Relaxed structures: KAuO2

One point defect at a time was put into KAuO2: K vacancy; Li interstitial. The perfect cell has 48 atoms. Its lattice was held, and the atoms relaxed.

A neutral K vacancy in KAuO2 (Cmcm), 48-atom cell, spin-polarized, relaxed in r2SCAN:
{"group": "Imm2", "cell": {"a": 12.019, "b": 12.695, "c": 11.992}, "sites": [["Au", "2a", 0, 0, 0.6258], ["Au", "2b", 0, 0.5, 0.1243], ["Au", "4c", 0.2499, 0.5, 0.1313], ["Au", "4d", 0, 0.179, 0.1203], ["Au", "4d", 0, 0.3358, 0.6228], ["Au", "8e", 0.2498, 0.327, 0.6258], ["K", "2b", 0, 0.5, 0.8354], ["K", "4c", 0.2481, 0, 0.9208], ["K", "4d", 0, 0.1694, 0.8327], ["K", "4d", 0, 0.337, 0.3345], ["K", "8e", 0.2366, 0.1599, 0.4141], ["O", "4c", 0.1214, 0.5, 0.2382], ["O", "4c", 0.1226, 0, 0.7392], ["O", "4c", 0.1276, 0, 0.52], ["O", "4c", 0.1283, 0.5, 0.017], ["O", "8e", 0.1232, 0.332, 0.7352], ["O", "8e", 0.1233, 0.1877, 0.2307], ["O", "8e", 0.1266, 0.3388, 0.5145], ["O", "8e", 0.1283, 0.1735, 0.0126]]}

A neutral K vacancy in KAuO2 (Cmcm), 48-atom cell, spin-polarized, relaxed in PBEsol:
{"group": "Imm2", "cell": {"a": 11.992, "b": 12.997, "c": 11.831}, "sites": [["Au", "2a", 0, 0, 0.6257], ["Au", "2b", 0, 0.5, 0.1243], ["Au", "4c", 0.2498, 0.5, 0.1314], ["Au", "4d", 0, 0.1797, 0.1204], ["Au", "4d", 0, 0.3363, 0.6227], ["Au", "8e", 0.2498, 0.3267, 0.6257], ["K", "2b", 0, 0.5, 0.8338], ["K", "4c", 0.248, 0, 0.9231], ["K", "4d", 0, 0.1697, 0.8306], ["K", "4d", 0, 0.3382, 0.3321], ["K", "8e", 0.2358, 0.1596, 0.4159], ["O", "4c", 0.1214, 0.5, 0.2393], ["O", "4c", 0.1225, 0, 0.7402], ["O", "4c", 0.1278, 0, 0.5188], ["O", "4c", 0.1283, 0.5, 0.016], ["O", "8e", 0.1232, 0.3319, 0.7361], ["O", "8e", 0.1235, 0.1893, 0.2316], ["O", "8e", 0.1266, 0.3399, 0.5134], ["O", "8e", 0.1281, 0.1737, 0.0117]]}

A neutral Li interstitial in KAuO2 (Cmcm), 48-atom cell, spin-polarized, relaxed in r2SCAN:
{"group": "C2/m", "cell": {"a": 16.978, "b": 12.695, "c": 11.992, "beta": 134.94}, "sites": [["Au", "4i", 0.1245, 0, 0.1295], ["Au", "4i", 0.1254, 0.5, 0.6261], ["Au", "8j", 0.1236, 0.1744, 0.6267], ["Au", "8j", 0.1294, 0.3411, 0.1318], ["K", "4i", 0.1234, 0, 0.4211], ["K", "4i", 0.1391, 0.5, 0.9221], ["K", "8j", 0.1217, 0.17, 0.9173], ["K", "8j", 0.1247, 0.337, 0.4149], ["Li", "2b", 0, 0.5, 0], ["O", "4i", 0.001, 0.5, 0.3905], ["O", "4i", 0.0044, 0, 0.8928], ["O", "4i", 0.2457, 0, 0.138], ["O", "4i", 0.248, 0.5, 0.6343], ["O", "8j", 0.0022, 0.3677, 0.8952], ["O", "8j", 0.003, 0.1712, 0.3906], ["O", "8j", 0.2438, 0.1766, 0.6318], ["O", "8j", 0.2488, 0.1765, 0.8623]]}

A neutral Li interstitial in KAuO2 (Cmcm), 48-atom cell, spin-polarized, relaxed in PBEsol:
{"group": "C2/m", "cell": {"a": 16.846, "b": 12.997, "c": 11.831, "beta": 134.61}, "sites": [["Au", "4i", 0.1245, 0, 0.1298], ["Au", "4i", 0.1255, 0.5, 0.6262], ["Au", "8j", 0.1241, 0.1741, 0.6274], ["Au", "8j", 0.1289, 0.3431, 0.1308], ["K", "4i", 0.1228, 0, 0.4226], ["K", "4i", 0.1382, 0.5, 0.9215], ["K", "8j", 0.1233, 0.1688, 0.9207], ["K", "8j", 0.1251, 0.3367, 0.4177], ["Li", "2b", 0, 0.5, 0], ["O", "4i", 0.001, 0.5, 0.3896], ["O", "4i", 0.0045, 0, 0.8919], ["O", "4i", 0.2456, 0, 0.1369], ["O", "4i", 0.248, 0.5, 0.6329], ["O", "8j", 0.0016, 0.3707, 0.8937], ["O", "8j", 0.0031, 0.1706, 0.39], ["O", "8j", 0.2448, 0.1766, 0.6324], ["O", "8j", 0.2497, 0.1768, 0.8644]]}
